Relaxed structures from a DFT study of interstitial H at the Frank partial of interstitial type in Si (Fd-3m)

They can include metastable forms and reference structures, such as a clean host or a free molecule. Learned potentials proposed many of the starting structures, and made any amorphous part.

The defect in the dipole's cell (HSi624, charge -1), relaxed in r2SCAN:
625
Lattice="20.0514 -20.3168 -0.0005 20.2121 20.3168 -0.0013 0 0 15.3992" pbc="T T T"
Si 25.359 -12.399 0.019
Si 18.647 -9.764 0.017
Si 14.155 -9.107 0.002
Si 20.894 -9.023 0.038
Si 14.158 -6.733 0.042
Si 25.594 6.763 0.041
Si 18.809 9.018 0.039
Si 25.602 9.159 0.001
Si 21.06 9.764 0.017
Si 14.338 12.401 0.02
Si 25.375 -10.056 0.058
Si 27.66 -9.527 0.102
Si 27.655 -7.146 0.119
Si 20.914 -6.675 0.079
Si 29.919 -6.563 0.131
Si 23.189 -5.998 0.1
Si 16.386 -5.878 0.067
Si 23.222 -3.631 0.14
Si 16.393 -3.504 0.118
Si 11.803 -2.807 0.119
Si 18.667 -2.733 0.129
Si 27.929 2.606 0.127
Si 21.045 2.744 0.129
Si 23.325 3.515 0.119
Si 16.457 3.604 0.141
Si 23.353 5.898 0.066
Si 16.505 5.98 0.1
Si 9.781 6.559 0.131
Si 18.787 6.666 0.079
Si 12.046 7.141 0.119
Si 12.043 9.523 0.103
Si 14.327 10.057 0.059
Si 29.933 -4.168 0.176
Si 25.498 -2.942 0.167
Si 18.715 -0.364 0.193
Si 20.988 0.373 0.193
Si 14.17 2.896 0.168
Si 9.758 4.162 0.176
Si 25.465 -0.547 0.285
Si 14.178 0.476 0.281
Si 11.917 -0.292 0.425
Si 27.7 0.184 0.437
Si 8.298 -1.339 1.47
Si 31.341 1.384 1.461
Si 6.01 -1.138 1.595
Si 33.632 1.171 1.601
Si 19.734 -19.148 1.748
Si 35.821 -1.932 1.737
Si 33.71 -1.094 1.656
Si 5.949 1.124 1.652
Si 3.838 1.952 1.737
Si 37.799 1.982 1.73
Si 22.082 18.345 1.729
Si 19.934 19.157 1.747
Si 17.545 -15.992 1.834
Si 6.39 -4.771 1.838
Si 8.507 -3.634 1.838
Si 31.102 3.689 1.807
Si 33.248 4.812 1.821
Si 28.9 7.212 1.841
Si 22.131 16.003 1.832
Si 24.113 -16.066 1.868
Si 19.743 -15.207 1.853
Si 26.444 -13.256 1.944
Si 13.099 -13.174 1.866
Si 19.753 -12.875 1.897
Si 15.278 -12.217 1.893
Si 21.988 -12.151 1.919
Si 15.283 -9.859 1.925
Si 10.82 -9.555 1.886
Si 17.508 -9.013 1.948
Si 10.864 -7.183 1.888
Si 33.325 -4.727 1.896
Si 35.619 -4.236 1.867
Si 6.359 4.735 1.897
Si 26.789 5.995 1.931
Si 22.211 9.022 1.944
Si 28.91 9.582 1.881
Si 24.443 9.874 1.92
Si 17.709 12.155 1.918
Si 24.444 12.234 1.884
Si 19.945 12.881 1.895
Si 26.624 13.219 1.863
Si 13.253 13.262 1.945
Si 19.936 15.213 1.851
Si 28.744 -10.445 2.031
Si 22.01 -9.817 1.961
Si 24.286 -9.193 1.986
Si 31.003 -7.497 2.041
Si 24.305 -6.832 2.022
Si 17.524 -6.652 1.989
Si 26.585 -6.217 2.049
Si 12.985 -6.018 1.97
Si 19.784 -5.885 2.008
Si 12.972 -3.586 2.035
Si 24.485 2.727 2.044
Si 19.892 3.525 2.049
Si 26.756 3.534 1.99
Si 19.931 5.89 2.007
Si 13.115 6.207 2.048
Si 22.198 6.658 1.985
Si 15.396 6.827 2.022
Si 8.697 7.493 2.041
Si 15.417 9.19 1.985
Si 17.693 9.818 1.96
Si 10.959 10.441 2.031
Si 26.616 -3.815 2.085
Si 19.813 -3.522 2.051
Si 28.895 -3.176 2.144
Si 22.098 -2.799 2.069
Si 15.232 -2.73 2.05
Si 22.119 -0.421 2.128
Si 17.574 0.423 2.126
Si 17.602 2.799 2.069
Si 10.794 3.156 2.136
Si 13.073 3.8 2.083
Si 15.308 -0.337 2.179
Si 24.381 0.33 2.178
Si 28.794 -0.754 2.427
Si 10.878 0.718 2.426
Si 8.825 -0.069 3.332
Si 30.836 0.09 3.319
Si 5.032 -1.93 3.542
Si 34.632 1.954 3.54
Si 32.512 -1.575 3.575
Si 2.876 -1.163 3.644
Si 36.788 1.178 3.644
Si 7.15 1.594 3.572
Si 20.75 -18.346 3.677
Si 36.831 -1.137 3.659
Si 2.837 1.15 3.661
Si 34.471 4.246 3.733
Si 18.917 18.356 3.676
Si 20.822 -16.004 3.773
Si 23.041 -15.268 3.795
Si 16.44 -15.225 3.76
Si 23.079 -12.955 3.84
Si 16.437 -12.902 3.811
Si 18.649 -12.1 3.828
Si 11.961 -10.221 3.813
Si 9.715 -6.533 3.801
Si 5.184 -4.219 3.752
Si 9.731 -4.144 3.787
Si 32.242 -3.867 3.817
Si 7.444 3.878 3.819
Si 29.948 4.171 3.794
Si 29.997 6.568 3.791
Si 32.129 7.732 3.793
Si 25.609 9.155 3.84
Si 27.762 10.243 3.805
Si 21.059 12.106 3.823
Si 27.798 12.61 3.791
Si 23.273 12.912 3.804
Si 16.618 12.961 3.84
Si 23.229 15.235 3.762
Si 16.641 15.276 3.794
Si 18.858 16.012 3.772
Si 25.359 -12.399 3.87
Si 25.375 -10.057 3.909
Si 18.653 -9.759 3.869
Si 14.12 -9.157 3.853
Si 20.9 -9.014 3.889
Si 14.138 -6.766 3.892
Si 20.924 -6.663 3.929
Si 16.372 -5.897 3.917
Si 23.362 5.898 3.906
Si 16.505 5.98 3.95
Si 18.786 6.667 3.928
Si 25.614 6.753 3.858
Si 18.809 9.018 3.888
Si 21.06 9.764 3.865
Si 14.328 10.056 3.908
Si 14.339 12.401 3.87
Si 27.66 -9.528 3.953
Si 27.656 -7.148 3.97
Si 29.921 -6.567 3.984
Si 23.202 -5.978 3.951
Si 29.934 -4.175 4.031
Si 23.244 -3.603 3.991
Si 16.384 -3.517 3.969
Si 25.529 -2.897 4.018
Si 11.802 -2.807 3.97
Si 18.661 -2.74 3.98
Si 18.71 -0.368 4.044
Si 20.984 0.371 4.044
Si 21.045 2.744 3.977
Si 27.888 2.804 3.963
Si 14.169 2.896 4.018
Si 23.328 3.516 3.96
Si 16.457 3.604 3.99
Si 9.758 4.162 4.026
Si 9.782 6.559 3.981
Si 12.047 7.141 3.97
Si 12.044 9.523 3.953
Si 25.518 -0.476 4.13
Si 14.177 0.475 4.131
Si 11.916 -0.293 4.276
Si 27.78 0.287 4.277
Si 8.297 -1.339 5.32
Si 31.37 1.351 5.318
Si 6.009 -1.138 5.444
Si 33.659 1.157 5.445
Si 33.721 -1.106 5.503
Si 5.948 1.123 5.502
Si 19.735 -19.148 5.598
Si 35.831 -1.94 5.585
Si 3.837 1.951 5.586
Si 37.8 1.981 5.58
Si 22.081 18.344 5.579
Si 19.933 19.156 5.596
Si 24.112 -16.066 5.718
Si 17.542 -15.993 5.68
Si 19.741 -15.207 5.7
Si 13.08 -13.2 5.716
Si 19.757 -12.875 5.748
Si 15.265 -12.228 5.737
Si 10.814 -9.569 5.739
Si 10.86 -7.191 5.736
Si 6.388 -4.772 5.687
Si 33.327 -4.728 5.745
Si 35.622 -4.242 5.717
Si 8.504 -3.633 5.688
Si 31.179 3.649 5.688
Si 6.358 4.735 5.747
Si 33.294 4.788 5.688
Si 28.85 7.211 5.731
Si 28.895 9.59 5.738
Si 24.443 12.231 5.73
Si 19.947 12.879 5.745
Si 26.623 13.218 5.71
Si 19.936 15.212 5.701
Si 22.132 16.001 5.682
Si 26.445 -13.257 5.793
Si 21.991 -12.149 5.769
Si 15.275 -9.87 5.774
Si 22.013 -9.814 5.811
Si 24.288 -9.188 5.835
Si 17.504 -9.018 5.796
Si 17.521 -6.656 5.838
Si 12.981 -6.027 5.82
Si 26.734 6.034 5.815
Si 22.203 6.659 5.828
Si 22.212 9.022 5.792
Si 15.418 9.19 5.836
Si 17.695 9.817 5.811
Si 24.445 9.87 5.763
Si 17.71 12.154 5.768
Si 13.254 13.261 5.794
Si 28.745 -10.445 5.881
Si 31.004 -7.499 5.893
Si 24.31 -6.825 5.872
Si 26.59 -6.208 5.898
Si 19.783 -5.885 5.857
Si 26.624 -3.801 5.933
Si 12.969 -3.591 5.885
Si 19.815 -3.521 5.9
Si 22.102 -2.793 5.918
Si 15.23 -2.734 5.901
Si 24.472 2.739 5.9
Si 17.602 2.798 5.918
Si 19.892 3.526 5.898
Si 26.732 3.594 5.881
Si 13.074 3.8 5.934
Si 19.934 5.89 5.854
Si 13.115 6.207 5.898
Si 15.397 6.827 5.872
Si 8.698 7.492 5.891
Si 10.96 10.44 5.882
Si 28.902 -3.158 5.987
Si 22.126 -0.416 5.975
Si 15.306 -0.339 6.028
Si 24.392 0.343 6.028
Si 17.572 0.422 5.976
Si 10.794 3.156 5.986
Si 28.812 -0.722 6.275
Si 10.877 0.719 6.276
Si 8.824 -0.068 7.181
Si 30.855 0.084 7.187
Si 5.031 -1.931 7.391
Si 32.529 -1.579 7.428
Si 7.149 1.594 7.422
Si 34.637 1.943 7.396
Si 20.75 -18.347 7.528
Si 2.875 -1.163 7.494
Si 36.832 -1.141 7.511
Si 2.836 1.15 7.511
Si 36.793 1.173 7.495
Si 18.919 18.354 7.527
Si 20.818 -16.004 7.623
Si 23.038 -15.268 7.645
Si 16.455 -15.227 7.617
Si 5.184 -4.22 7.603
Si 9.729 -4.148 7.636
Si 29.962 4.165 7.638
Si 34.498 4.234 7.605
Si 29.993 6.558 7.65
Si 32.126 7.726 7.645
Si 27.791 12.612 7.643
Si 23.23 15.231 7.612
Si 16.642 15.274 7.645
Si 18.859 16.01 7.622
Si 23.082 -12.954 7.69
Si 16.43 -12.905 7.658
Si 25.361 -12.398 7.719
Si 18.644 -12.101 7.675
Si 11.959 -10.227 7.666
Si 18.651 -9.76 7.717
Si 14.119 -9.161 7.703
Si 20.9 -9.014 7.738
Si 14.137 -6.769 7.741
Si 9.712 -6.538 7.651
Si 32.247 -3.868 7.668
Si 7.444 3.878 7.668
Si 25.58 6.775 7.741
Si 18.811 9.018 7.738
Si 25.593 9.17 7.701
Si 21.064 9.762 7.717
Si 27.751 10.247 7.665
Si 21.06 12.104 7.674
Si 14.339 12.401 7.72
Si 23.276 12.907 7.655
Si 16.619 12.959 7.69
Si 25.377 -10.055 7.757
Si 27.661 -9.525 7.802
Si 27.658 -7.143 7.819
Si 20.925 -6.663 7.778
Si 29.922 -6.56 7.831
Si 23.204 -5.976 7.799
Si 16.371 -5.898 7.767
Si 23.246 -3.6 7.84
Si 16.385 -3.518 7.818
Si 11.8 -2.81 7.819
Si 18.662 -2.74 7.829
Si 21.042 2.747 7.829
Si 27.894 2.816 7.82
Si 23.32 3.523 7.818
Si 16.458 3.604 7.84
Si 23.343 5.905 7.766
Si 16.508 5.98 7.8
Si 9.781 6.558 7.831
Si 18.791 6.666 7.778
Si 12.047 7.14 7.819
Si 12.044 9.521 7.803
Si 14.328 10.057 7.758
Si 29.936 -4.163 7.877
Si 25.532 -2.892 7.868
Si 18.713 -0.367 7.893
Si 20.988 0.374 7.893
Si 14.17 2.896 7.868
Si 9.758 4.162 7.876
Si 25.521 -0.471 7.98
Si 14.176 0.474 7.98
Si 11.915 -0.294 8.125
Si 27.781 0.297 8.126
Si 8.297 -1.338 9.168
Si 31.375 1.354 9.179
Si 6.008 -1.138 9.294
Si 33.663 1.156 9.304
Si 19.735 -19.149 9.449
Si 35.834 -1.941 9.438
Si 33.724 -1.107 9.362
Si 5.948 1.123 9.352
Si 3.837 1.951 9.436
Si 37.799 1.98 9.433
Si 22.081 18.344 9.429
Si 19.933 19.156 9.448
Si 17.543 -15.994 9.541
Si 6.388 -4.771 9.538
Si 8.504 -3.633 9.537
Si 31.179 3.652 9.543
Si 33.296 4.789 9.542
Si 22.132 16.001 9.531
Si 24.111 -16.066 9.567
Si 19.742 -15.207 9.555
Si 26.445 -13.257 9.643
Si 13.081 -13.2 9.567
Si 19.757 -12.875 9.594
Si 15.265 -12.228 9.586
Si 21.992 -12.149 9.616
Si 15.275 -9.87 9.624
Si 10.814 -9.569 9.592
Si 17.504 -9.018 9.645
Si 10.86 -7.191 9.586
Si 33.328 -4.728 9.597
Si 35.623 -4.243 9.568
Si 6.358 4.735 9.596
Si 28.85 7.211 9.588
Si 22.211 9.022 9.648
Si 28.895 9.59 9.589
Si 24.443 9.873 9.631
Si 17.711 12.154 9.619
Si 24.442 12.233 9.588
Si 19.947 12.879 9.596
Si 26.622 13.22 9.566
Si 13.254 13.261 9.644
Si 19.937 15.212 9.551
Si 28.745 -10.445 9.73
Si 22.014 -9.814 9.659
Si 24.289 -9.188 9.684
Si 31.004 -7.497 9.74
Si 24.311 -6.825 9.72
Si 17.522 -6.656 9.687
Si 26.59 -6.207 9.746
Si 12.981 -6.027 9.669
Si 19.784 -5.885 9.706
Si 12.969 -3.591 9.734
Si 19.815 -3.521 9.749
Si 15.23 -2.734 9.749
Si 26.732 3.597 9.738
Si 19.933 5.89 9.71
Si 26.733 6.037 9.674
Si 13.116 6.207 9.747
Si 22.201 6.659 9.695
Si 15.397 6.827 9.721
Si 8.698 7.493 9.741
Si 15.418 9.19 9.685
Si 17.695 9.817 9.66
Si 10.96 10.441 9.731
Si 26.625 -3.8 9.783
Si 28.902 -3.154 9.836
Si 22.103 -2.793 9.768
Si 22.127 -0.416 9.825
Si 17.573 0.421 9.825
Si 24.473 2.74 9.751
Si 17.602 2.798 9.768
Si 10.794 3.156 9.835
Si 19.891 3.526 9.751
Si 13.074 3.8 9.783
Si 15.306 -0.339 9.877
Si 24.393 0.343 9.879
Si 28.81 -0.718 10.126
Si 10.877 0.719 10.125
Si 8.824 -0.069 11.031
Si 30.847 0.09 11.047
Si 5.032 -1.93 11.242
Si 32.52 -1.577 11.281
Si 2.876 -1.163 11.344
Si 36.789 1.177 11.348
Si 7.15 1.594 11.271
Si 34.634 1.952 11.254
Si 20.749 -18.346 11.378
Si 36.831 -1.138 11.364
Si 2.836 1.15 11.361
Si 18.918 18.356 11.378
Si 20.822 -16.004 11.474
Si 23.041 -15.268 11.495
Si 16.442 -15.226 11.472
Si 23.079 -12.955 11.539
Si 16.439 -12.902 11.504
Si 18.65 -12.1 11.521
Si 11.961 -10.222 11.519
Si 9.714 -6.531 11.5
Si 5.184 -4.219 11.454
Si 9.731 -4.143 11.484
Si 32.244 -3.867 11.518
Si 7.444 3.878 11.517
Si 29.952 4.172 11.486
Si 34.475 4.243 11.476
Si 29.998 6.568 11.507
Si 32.13 7.73 11.497
Si 27.761 10.246 11.521
Si 21.059 12.106 11.525
Si 27.798 12.613 11.494
Si 23.273 12.912 11.507
Si 16.618 12.96 11.541
Si 23.229 15.235 11.463
Si 16.641 15.275 11.497
Si 18.859 16.012 11.472
Si 25.359 -12.399 11.568
Si 25.375 -10.056 11.607
Si 18.654 -9.759 11.565
Si 14.12 -9.158 11.552
Si 20.901 -9.014 11.586
Si 14.138 -6.766 11.591
Si 20.925 -6.663 11.627
Si 23.203 -5.978 11.648
Si 16.372 -5.897 11.616
Si 23.36 5.898 11.624
Si 16.505 5.98 11.65
Si 18.786 6.667 11.63
Si 25.609 6.758 11.621
Si 18.809 9.019 11.589
Si 25.607 9.158 11.56
Si 21.06 9.764 11.569
Si 14.328 10.057 11.608
Si 14.339 12.401 11.57
Si 27.66 -9.527 11.651
Si 27.656 -7.146 11.667
Si 29.92 -6.563 11.679
Si 29.934 -4.168 11.725
Si 23.244 -3.603 11.689
Si 16.384 -3.517 11.667
Si 25.53 -2.896 11.717
Si 11.802 -2.806 11.668
Si 18.661 -2.74 11.677
Si 18.712 -0.368 11.741
Si 20.986 0.371 11.742
Si 21.045 2.743 11.68
Si 27.886 2.809 11.678
Si 14.17 2.896 11.717
Si 23.327 3.516 11.676
Si 16.457 3.604 11.69
Si 9.757 4.162 11.725
Si 9.781 6.559 11.681
Si 12.047 7.141 11.669
Si 12.044 9.523 11.652
Si 25.516 -0.476 11.833
Si 14.177 0.476 11.83
Si 11.917 -0.292 11.974
Si 27.774 0.293 11.979
Si 8.297 -1.339 13.019
Si 31.349 1.379 13.039
Si 6.01 -1.138 13.144
Si 33.713 -1.097 13.213
Si 5.949 1.124 13.202
Si 33.639 1.168 13.152
Si 19.734 -19.148 13.299
Si 35.824 -1.934 13.288
Si 3.838 1.952 13.286
Si 37.798 1.982 13.284
Si 22.081 18.345 13.279
Si 19.934 19.157 13.298
Si 24.113 -16.066 13.417
Si 17.544 -15.993 13.388
Si 19.743 -15.207 13.403
Si 13.103 -13.176 13.415
Si 19.754 -12.875 13.446
Si 15.281 -12.217 13.429
Si 10.817 -9.553 13.442
Si 10.863 -7.182 13.434
Si 6.39 -4.771 13.387
Si 33.326 -4.728 13.447
Si 35.62 -4.238 13.417
Si 8.507 -3.634 13.388
Si 31.124 3.684 13.42
Si 6.359 4.735 13.446
Si 33.259 4.81 13.41
Si 28.905 9.585 13.444
Si 24.444 12.235 13.435
Si 19.945 12.881 13.446
Si 26.624 13.22 13.414
Si 19.936 15.213 13.402
Si 22.131 16.003 13.382
Si 26.444 -13.256 13.493
Si 21.989 -12.151 13.467
Si 15.284 -9.859 13.472
Si 22.011 -9.816 13.509
Si 24.286 -9.192 13.533
Si 17.509 -9.013 13.493
Si 17.524 -6.652 13.536
Si 12.985 -6.018 13.519
Si 22.199 6.658 13.539
Si 28.888 7.219 13.467
Si 22.212 9.022 13.496
Si 15.417 9.191 13.535
Si 17.693 9.818 13.511
Si 24.443 9.875 13.475
Si 17.709 12.155 13.469
Si 13.253 13.262 13.494
Si 28.744 -10.445 13.58
Si 31.002 -7.496 13.59
Si 24.306 -6.83 13.57
Si 26.587 -6.214 13.595
Si 19.783 -5.885 13.555
Si 26.621 -3.81 13.631
Si 12.972 -3.586 13.583
Si 19.812 -3.523 13.598
Si 22.097 -2.801 13.617
Si 15.232 -2.73 13.599
Si 24.48 2.722 13.606
Si 17.602 2.799 13.618
Si 19.892 3.525 13.6
Si 26.743 3.539 13.627
Si 13.073 3.8 13.633
Si 19.932 5.89 13.557
Si 26.78 5.991 13.553
Si 13.114 6.207 13.597
Si 15.396 6.827 13.572
Si 8.697 7.493 13.59
Si 10.959 10.442 13.58
Si 28.9 -3.163 13.682
Si 22.12 -0.425 13.674
Si 15.308 -0.336 13.727
Si 24.382 0.325 13.733
Si 17.574 0.423 13.674
Si 10.794 3.156 13.685
Si 28.793 -0.737 13.98
Si 10.878 0.719 13.975
Si 8.825 -0.069 14.881
Si 30.83 0.088 14.891
Si 5.033 -1.93 15.091
Si 32.508 -1.575 15.128
Si 7.15 1.594 15.121
Si 34.626 1.952 15.099
Si 20.751 -18.346 15.228
Si 2.877 -1.163 15.194
Si 36.829 -1.137 15.212
Si 2.838 1.151 15.21
Si 36.783 1.178 15.196
Si 18.916 18.356 15.227
Si 20.822 -16.003 15.323
Si 23.041 -15.268 15.345
Si 16.443 -15.225 15.318
Si 5.185 -4.219 15.303
Si 9.733 -4.145 15.336
Si 34.478 4.243 15.309
Si 29.843 4.26 15.328
H 28.475 4.993 15.265
Si 30.189 6.664 15.337
Si 32.217 7.858 15.341
Si 27.799 12.611 15.343
Si 23.23 15.235 15.313
Si 16.639 15.278 15.346
Si 18.857 16.013 15.322
Si 23.079 -12.954 15.389
Si 16.43 -12.902 15.357
Si 18.642 -12.104 15.375
Si 12.012 -10.135 15.364
Si 9.715 -6.534 15.351
Si 32.242 -3.866 15.368
Si 7.444 3.878 15.368
Si 27.756 10.246 15.365
Si 21.059 12.106 15.374
Si 23.274 12.912 15.355
Si 16.617 12.962 15.39
